Relaxed structures from a DFT study of these cases:
- a Si dangling bond (backed by two Ge and one Si) with B in place of the Si near the interface of HfO2/SiO2 on Si0.75Ge0.25(001) strained to Si
- a Si dangling bond (backed by two Ge and one Si) near the interface of HfO2/SiO2 on Si0.75Ge0.25(001) strained to Si

They can include metastable forms and reference structures, such as a clean host or a free molecule. Learned potentials proposed many of the starting structures, and made any amorphous part.

A periodic cell (BGe22H3Hf33O130Si99, charge -1, net moment 1 μB), relaxed in HSE06:
288
Lattice="10.8885 0 0 0 10.8885 0 1.0626 -0.3853 38.1647" pbc="T T T"
O 2.804 2.756 0.109
O 8.313 8.099 0.156
Si 9.456 9.256 0.248
Si 4.021 3.839 0.274
Si 1.984 7.058 0.325
Si 4.057 9.373 0.314
Si 1.546 1.747 0.357
Si 7.223 6.925 0.424
Si 7.625 1.946 0.572
B 8.984 3.413 0.818
Si 0.222 8.114 1.528
Ge 2.8 0.051 1.57
Si 8.49 0.057 1.639
Si 5.674 2.762 1.623
Ge 10.764 2.798 1.624
Ge 8.362 5.207 1.592
Ge 5.585 8.138 1.647
Si 3.028 5.486 1.664
Si 4.283 1.369 2.938
Ge 1.455 4.156 2.933
Si 9.755 6.706 2.907
Si 1.498 9.502 2.987
Ge 7 9.608 2.96
Si 6.907 4.103 3.114
Si 4.305 6.785 3.124
Si 9.767 1.287 3.155
Ge 2.876 2.724 4.315
Ge 8.376 8.116 4.303
Si 5.591 0.028 4.369
Si 8.325 2.701 4.386
Si 0.165 5.479 4.41
Si 2.889 8.184 4.373
Si 5.629 5.459 4.51
Si 0.237 10.829 4.466
Si 6.962 1.361 5.727
Si 4.216 4.087 5.749
Si 1.533 6.827 5.732
Si 9.712 9.486 5.738
Si 1.567 1.353 5.792
Si 9.702 4.074 5.759
Si 7.016 6.82 5.812
Si 4.264 9.537 5.762
Ge 8.332 -0.02 7.104
Ge 5.577 2.701 7.111
Si 11.071 2.718 7.139
Ge 2.877 5.462 7.139
Ge 11.039 8.127 7.146
Si 2.945 0.033 7.153
Si 8.386 5.457 7.15
Si 5.636 8.184 7.154
Si 9.712 1.35 8.498
Si 1.514 4.089 8.53
Ge 6.965 4.106 8.511
Si 4.29 6.804 8.521
Si 6.986 9.526 8.545
Ge 1.541 9.552 8.517
Si 4.271 1.359 8.572
Si 9.697 6.782 8.583
Si 5.67 0.018 9.917
Si 11.01 -0.012 9.887
Ge 8.33 2.684 9.919
Si 2.923 2.782 9.882
Si 11.072 5.434 9.932
Si 5.604 5.455 9.92
Ge 2.937 8.162 9.932
Si 8.337 8.172 9.923
Si 1.526 1.382 11.107
Si 4.284 4.104 11.336
Si 9.675 4.098 11.26
Si 1.538 6.794 11.309
Si 6.957 6.817 11.261
Si 4.349 9.549 11.267
Si 9.673 9.532 11.331
Si 6.978 1.332 11.38
Ge 2.933 0.096 12.486
Ge 11.031 2.644 12.523
Si 5.635 2.722 12.74
Si 2.958 5.527 12.685
Ge 8.307 5.464 12.666
Ge 5.66 8.177 12.729
Si 11.072 8.17 12.66
Si 8.316 -0.036 12.777
Ge 1.541 4.062 13.861
Si 1.621 9.583 13.857
Si 4.263 1.322 14.054
Si 9.743 1.306 14.05
Si 6.959 4.093 14.136
Si 9.716 6.839 14.054
Si 4.218 6.899 14.175
Ge 7.015 9.508 14.327
Si 2.618 2.493 15.212
Si 10.886 5.198 15.201
Si 0.527 0.17 15.277
Si 8.682 2.959 15.298
Si 3.24 8.764 15.329
Si 5.828 5.749 15.434
Si 5.034 10.406 15.369
Si 8.235 7.822 15.612
O 1.547 1.368 15.719
O 9.783 4.093 15.77
O 7.048 6.74 15.879
H 0.751 5.801 16.32
O 8.149 2.201 16.649
O 3.04 3.286 16.568
O 11.18 10.25 16.695
H 5.268 -0.057 16.78
O 2.468 8.66 16.813
O 5.122 5.388 16.863
O 8.886 8.059 17.113
Si 1.268 9.37 17.661
Si 7.856 2.714 18.149
Si 2.579 3.377 18.109
O 6.465 3.537 18.077
O 1.062 3.984 18.236
O 10.035 5.917 18.177
Si 5.307 4.644 18.271
Si 9.783 7.506 18.351
O 11.212 8.259 18.362
O 9.219 3.474 18.634
O 2.655 1.907 18.75
O 3.817 4.211 18.776
Si 10.496 4.49 18.805
O 1.946 10.268 18.829
O 7.475 1.494 19.116
O 5.929 5.568 19.451
Si 2.045 0.755 19.678
O 9.018 7.76 19.791
O 11.43 1.259 20.056
O 6.652 10.084 20.143
Si 7.52 0.555 20.413
O 10.705 4.711 20.381
O 9.108 0.256 20.634
O 2.906 0.582 21.03
Si 6.37 5.193 20.965
Si 10.376 1.031 21.23
O 7.81 4.539 21.252
Si 9.191 7.992 21.387
Hf 5.988 8.802 21.464
O 5.265 4.173 21.605
O 6.366 6.665 21.666
O 7.048 1.226 21.797
O 3.236 5.773 21.842
O 10.35 8.948 21.79
Hf 9.702 4.467 21.993
O 4.143 8.24 22.045
O 10.024 2.416 22.071
O 9.306 6.577 22.23
O 7.844 8.561 22.203
O 2.843 3.16 22.341
O 1.55 7.717 22.326
Si 3.875 4.383 22.366
O 11.034 0.284 22.51
Si 3.01 7.203 22.544
O 5.41 10.265 22.746
Hf 3.123 1.047 22.938
O 11.266 4.812 23.32
Hf 0.691 9.246 23.305
Hf 7.57 6.643 23.492
O 2.588 9.97 23.452
Hf 6.57 0.86 23.69
O 4.879 1.943 23.739
O 1.577 1.831 23.889
O 3.831 4.615 24.019
O 6.462 5.02 23.995
Hf 10.429 1.554 24.127
O 8.845 4.876 24.116
O 8.398 1.993 24.171
O 3.344 7.226 24.215
O 5.874 7.619 24.213
Hf 1.834 3.841 24.349
Hf 4.437 9.208 24.3
O 11.453 7.839 24.835
Hf 10.415 6.042 24.903
O 10.635 10.622 24.909
O 8.719 7.448 24.951
O 6.214 10.168 25.063
O 3.705 0.338 25.238
Hf 7.488 3.619 25.188
Hf 5.036 5.928 25.163
O 11 3.074 25.432
O 1.369 5.496 25.625
O 6.566 1.691 25.691
Hf 4.529 2.195 25.876
O 2.708 3.016 26.061
O 5.575 4.017 26.098
Hf 2.151 7.327 26.186
O 3.704 8.784 26.198
O 6.693 6.279 26.501
O 3.748 6.037 26.677
O 8.603 9.778 26.691
O 9.781 6.01 26.778
Hf 6.818 -0.232 26.928
O 1.456 0.782 27.029
Hf 8.298 7.592 26.956
O 1.279 9.131 27.046
Hf 10.523 10.437 26.968
O 7.979 3.767 27.08
Hf 3.016 10.478 27.089
O 9.926 1.466 27.214
Hf 0.936 2.72 27.342
O 4.693 0.905 27.512
O 6.5 8.838 27.736
Hf 6.511 4.933 28.077
O 1.946 6.915 28.238
O 9.973 7.947 28.189
O 7.259 1.155 28.347
O 10.382 3.928 28.37
O 2.243 3.797 28.488
Hf 8.872 2.51 28.555
O 4.912 3.699 28.643
Hf 3.382 5.48 28.669
O 8.022 6.194 28.722
Hf 9.955 5.87 28.928
O 5.219 6.416 29.02
O 10.62 10.339 29.041
O 2.772 9.733 29.051
Hf 0.83 8.521 29.155
Hf 5.599 1.896 29.383
O 0.917 1.884 29.521
O 7.303 3.48 29.581
Hf 5.773 8.356 29.576
O 5.409 10.508 29.822
O 3.729 1.526 30.054
O 11.068 6.944 30.276
O 9.269 1.879 30.434
Hf 2.354 2.984 30.378
O 2.892 5.114 30.542
O 7.386 8.266 30.557
Hf 3.612 10.387 30.702
Hf 10.89 0.496 30.759
O 9.555 4.654 30.936
O 4.419 8.509 31.073
O 0.894 9.368 31.056
O 5.86 2.496 31.416
Hf 7.936 3.252 31.581
O 1.948 0.857 31.747
O 1.072 3.694 31.843
Si 7.725 8.428 32.128
O 3.525 3.399 32.224
Si 10.595 4.507 32.157
O 7.057 4.933 32.226
Hf 11.17 7.881 32.336
O 2.41 7.228 32.428
O 9.181 7.848 32.358
O 9.889 0.117 32.455
O 7.489 9.962 32.545
Hf 2.535 5.2 32.638
Si 4.836 2.601 32.691
O 7.829 1.716 32.797
O 11.261 5.83 32.78
O 6.512 7.6 32.92
O 3.191 9.851 32.872
O 4.245 1.115 33.017
Si 8.431 0.269 33.138
O 4.735 5.967 33.109
Si 2.729 0.491 33.152
Hf 4.057 7.97 33.154
O 9.794 3.62 33.278
Si 6.385 5.949 33.253
O 5.432 3.293 34.033
O 11.179 8.738 34.112
O 1.879 0.836 34.434
O 2.45 5.206 34.585
O 7.214 5.834 34.642
O 8.297 0.111 34.757
Si 9.994 3.465 34.952
O 3.419 7.607 34.989
O 11.503 2.906 35.329
O 8.765 2.559 35.404
O 9.255 7.475 35.394
O 3.486 2.515 35.488
O 9.654 4.939 35.495
Si 10.748 8.144 35.55
Si 1.95 1.952 35.624
Si 5.112 2.773 35.573
Si 8.486 6.073 35.642
Si 2.438 6.447 35.622
O 6.21 1.56 35.699
Si 7.835 1.282 35.784
O 11.82 6.98 35.858
O 5.416 3.764 36.823
O 10.802 9.186 36.809
O 1.896 1.178 37.03
O 2.825 5.87 37.082
O 7.816 6.025 37.105
O 8.21 0.897 37.28
H 5.77 9.566 37.272
O 3.999 7.904 37.991

A periodic cell (BGe22H3Hf33O130Si99, charge -2), relaxed in HSE06:
288
Lattice="10.8885 0 0 0 10.8885 0 1.0626 -0.3853 38.1647" pbc="T T T"
O 2.81 2.757 0.069
O 8.316 8.101 0.12
Si 4.02 3.841 0.279
Si 1.991 7.066 0.34
Si 9.459 9.254 0.258
Si 4.061 9.372 0.322
Si 1.552 1.755 0.36
Si 7.233 6.927 0.433
Si 7.652 1.976 0.593
B 8.976 3.409 0.857
Si 0.225 8.114 1.531
Ge 2.803 0.053 1.567
Si 8.508 0.067 1.623
Si 5.681 2.777 1.609
Ge 10.756 2.812 1.607
Ge 8.373 5.201 1.586
Ge 5.589 8.138 1.647
Si 3.033 5.488 1.665
Si 4.293 1.381 2.921
Ge 1.453 4.152 2.925
Si 9.751 6.707 2.904
Ge 7.011 9.621 2.942
Si 1.502 9.502 2.987
Si 9.784 1.293 3.136
Si 6.908 4.118 3.096
Si 4.303 6.791 3.128
Ge 2.879 2.723 4.303
Si 8.33 2.707 4.327
Ge 8.374 8.121 4.291
Si 5.596 0.036 4.354
Si 0.164 5.478 4.404
Si 2.889 8.189 4.365
Si 5.616 5.465 4.506
Si 0.239 10.819 4.456
Si 6.976 1.376 5.7
Si 4.21 4.091 5.742
Si 9.693 4.066 5.738
Si 1.532 6.828 5.724
Si 4.268 9.542 5.75
Si 9.715 9.483 5.73
Si 1.566 1.35 5.779
Si 7.012 6.823 5.8
Si 2.946 0.036 7.14
Ge 8.331 -0.014 7.086
Ge 5.581 2.701 7.091
Si 11.069 2.718 7.12
Ge 2.873 5.46 7.133
Si 8.387 5.458 7.131
Ge 11.035 8.124 7.139
Si 5.636 8.184 7.141
Si 9.711 1.353 8.483
Si 1.506 4.089 8.519
Ge 6.965 4.109 8.494
Si 4.289 6.805 8.509
Si 6.986 9.53 8.531
Ge 1.54 9.553 8.504
Si 4.273 1.362 8.557
Si 9.694 6.777 8.573
Si 5.669 0.02 9.907
Si 11.008 -0.01 9.874
Ge 8.327 2.684 9.906
Si 2.92 2.783 9.868
Si 11.065 5.43 9.926
Si 5.603 5.456 9.908
Ge 2.935 8.162 9.922
Si 8.335 8.173 9.91
Si 1.524 1.383 11.097
Si 6.955 6.817 11.249
Si 4.281 4.104 11.325
Si 9.67 4.096 11.255
Si 1.534 6.793 11.3
Si 9.67 9.534 11.32
Si 4.347 9.551 11.257
Si 6.977 1.334 11.373
Ge 2.929 0.096 12.478
Ge 11.029 2.642 12.518
Si 5.631 2.722 12.733
Si 2.955 5.526 12.677
Ge 8.302 5.465 12.658
Ge 5.656 8.175 12.72
Si 11.068 8.17 12.652
Si 8.314 -0.034 12.771
Ge 1.538 4.061 13.857
Si 1.617 9.583 13.853
Si 4.259 1.322 14.047
Si 9.741 1.306 14.046
Si 9.712 6.839 14.047
Si 6.955 4.094 14.13
Si 4.215 6.897 14.169
Ge 7.013 9.507 14.319
Si 2.615 2.491 15.207
Si 10.881 5.197 15.194
Si 0.525 0.171 15.274
Si 8.679 2.962 15.291
Si 3.238 8.763 15.323
Si 5.828 5.748 15.428
Si 5.031 10.405 15.361
Si 8.231 7.821 15.606
O 1.545 1.369 15.725
O 9.779 4.094 15.775
O 7.047 6.737 15.887
H 0.742 5.801 16.318
O 8.144 2.208 16.649
O 3.04 3.279 16.57
O 11.179 10.254 16.698
H 5.261 -0.059 16.774
O 2.469 8.664 16.814
O 5.128 5.382 16.864
O 8.884 8.057 17.114
Si 1.268 9.373 17.657
Si 7.857 2.713 18.15
Si 2.579 3.375 18.108
O 6.463 3.531 18.099
O 1.063 3.982 18.242
O 10.036 5.918 18.188
Si 5.306 4.643 18.272
Si 9.783 7.508 18.348
O 11.212 8.261 18.364
O 9.219 3.473 18.64
O 2.655 1.909 18.76
O 3.816 4.211 18.778
Si 10.496 4.488 18.807
O 1.944 10.267 18.834
O 7.486 1.487 19.116
O 5.925 5.57 19.456
Si 2.045 0.753 19.683
O 9.02 7.763 19.793
O 11.43 1.256 20.064
O 6.653 10.082 20.148
Si 7.522 0.553 20.416
O 10.705 4.706 20.386
O 9.109 0.251 20.646
O 2.905 0.581 21.037
Si 6.37 5.192 20.967
Si 10.377 1.029 21.238
O 7.81 4.537 21.256
Si 9.192 7.99 21.388
Hf 5.989 8.799 21.468
O 5.265 4.173 21.611
O 6.367 6.663 21.671
O 7.048 1.225 21.798
O 3.235 5.772 21.848
O 10.35 8.944 21.799
Hf 9.703 4.465 21.997
O 4.142 8.237 22.039
O 10.024 2.414 22.078
O 9.306 6.575 22.232
O 7.845 8.559 22.206
O 2.844 3.159 22.347
O 1.55 7.714 22.333
Si 3.876 4.382 22.372
O 11.033 0.282 22.519
Si 3.011 7.203 22.548
O 5.413 10.261 22.75
Hf 3.126 1.045 22.946
O 11.267 4.81 23.325
Hf 0.691 9.244 23.313
Hf 7.572 6.643 23.496
O 2.589 9.967 23.456
Hf 6.575 0.858 23.694
O 4.884 1.942 23.741
O 1.576 1.828 23.894
O 3.831 4.614 24.025
O 6.463 5.021 23.998
Hf 10.43 1.551 24.137
O 8.846 4.876 24.121
O 8.4 1.991 24.174
O 3.348 7.228 24.218
O 5.875 7.62 24.215
Hf 4.438 9.211 24.309
Hf 1.835 3.838 24.356
O 11.454 7.837 24.842
Hf 10.416 6.04 24.91
O 10.637 10.619 24.916
O 8.721 7.448 24.955
O 6.214 10.168 25.07
O 3.706 0.336 25.238
Hf 7.487 3.618 25.193
Hf 5.038 5.929 25.168
O 11.001 3.072 25.438
O 1.371 5.495 25.629
O 6.568 1.691 25.694
Hf 4.528 2.192 25.877
O 2.708 3.014 26.067
O 5.574 4.016 26.099
Hf 2.153 7.325 26.195
O 3.706 8.783 26.205
O 6.695 6.278 26.503
O 3.75 6.036 26.681
O 8.601 9.78 26.697
O 9.783 6.01 26.784
Hf 6.811 -0.231 26.937
O 1.457 0.78 27.031
Hf 8.299 7.594 26.962
Hf 10.521 10.435 26.978
O 7.981 3.769 27.082
O 1.281 9.13 27.052
Hf 3.017 10.477 27.098
O 9.927 1.465 27.218
Hf 0.938 2.717 27.352
O 4.702 0.9 27.512
O 6.503 8.834 27.741
Hf 6.515 4.934 28.083
O 1.954 6.918 28.244
O 9.973 7.95 28.193
O 7.263 1.158 28.351
O 10.384 3.929 28.372
O 2.245 3.797 28.492
Hf 8.874 2.51 28.563
O 4.915 3.705 28.647
Hf 3.387 5.478 28.678
O 8.022 6.199 28.725
Hf 9.956 5.868 28.938
O 5.224 6.416 29.023
O 10.62 10.34 29.047
O 2.771 9.739 29.059
Hf 0.83 8.52 29.164
Hf 5.604 1.9 29.389
O 0.917 1.884 29.521
O 7.309 3.484 29.584
Hf 5.776 8.357 29.583
O 5.417 10.513 29.825
O 3.731 1.529 30.047
O 11.074 6.939 30.274
O 9.273 1.881 30.437
Hf 2.353 2.984 30.385
O 2.894 5.112 30.546
O 7.389 8.268 30.56
Hf 3.621 10.393 30.71
Hf 10.892 0.495 30.771
O 9.559 4.658 30.933
O 4.419 8.512 31.07
O 0.883 9.365 31.063
O 5.859 2.503 31.414
Hf 7.94 3.253 31.595
O 1.949 0.856 31.743
O 1.069 3.69 31.845
Si 7.728 8.423 32.135
O 3.523 3.395 32.225
Si 10.593 4.505 32.161
O 7.055 4.936 32.224
O 2.411 7.225 32.43
O 9.183 7.837 32.353
Hf 11.172 7.88 32.354
O 9.887 0.123 32.461
O 7.496 9.956 32.552
Si 4.836 2.6 32.695
Hf 2.536 5.197 32.651
O 7.82 1.707 32.788
O 11.263 5.826 32.782
O 6.51 7.597 32.919
O 3.189 9.848 32.867
O 4.247 1.106 32.996
O 4.735 5.966 33.108
Si 8.429 0.268 33.153
Si 2.729 0.489 33.154
Hf 4.056 7.967 33.165
O 9.78 3.618 33.27
Si 6.385 5.946 33.259
O 5.434 3.291 34.032
O 11.171 8.746 34.114
O 1.877 0.834 34.429
O 2.459 5.208 34.59
O 7.213 5.835 34.643
O 8.289 0.113 34.766
Si 9.985 3.459 34.96
O 3.418 7.607 34.988
O 11.5 2.901 35.309
O 8.749 2.555 35.385
O 9.253 7.475 35.382
O 3.481 2.518 35.464
O 9.652 4.94 35.48
Si 1.948 1.95 35.628
Si 5.108 2.775 35.582
Si 2.436 6.448 35.635
Si 10.743 8.147 35.557
O 6.201 1.556 35.694
Si 8.485 6.074 35.651
Si 7.828 1.28 35.809
O 11.815 6.975 35.832
O 5.415 3.775 36.817
O 10.817 9.186 36.809
O 1.905 1.17 37.023
O 2.817 5.878 37.091
O 7.815 6.027 37.108
O 8.2 0.905 37.299
H 5.774 9.566 37.278
O 4.006 7.903 37.978
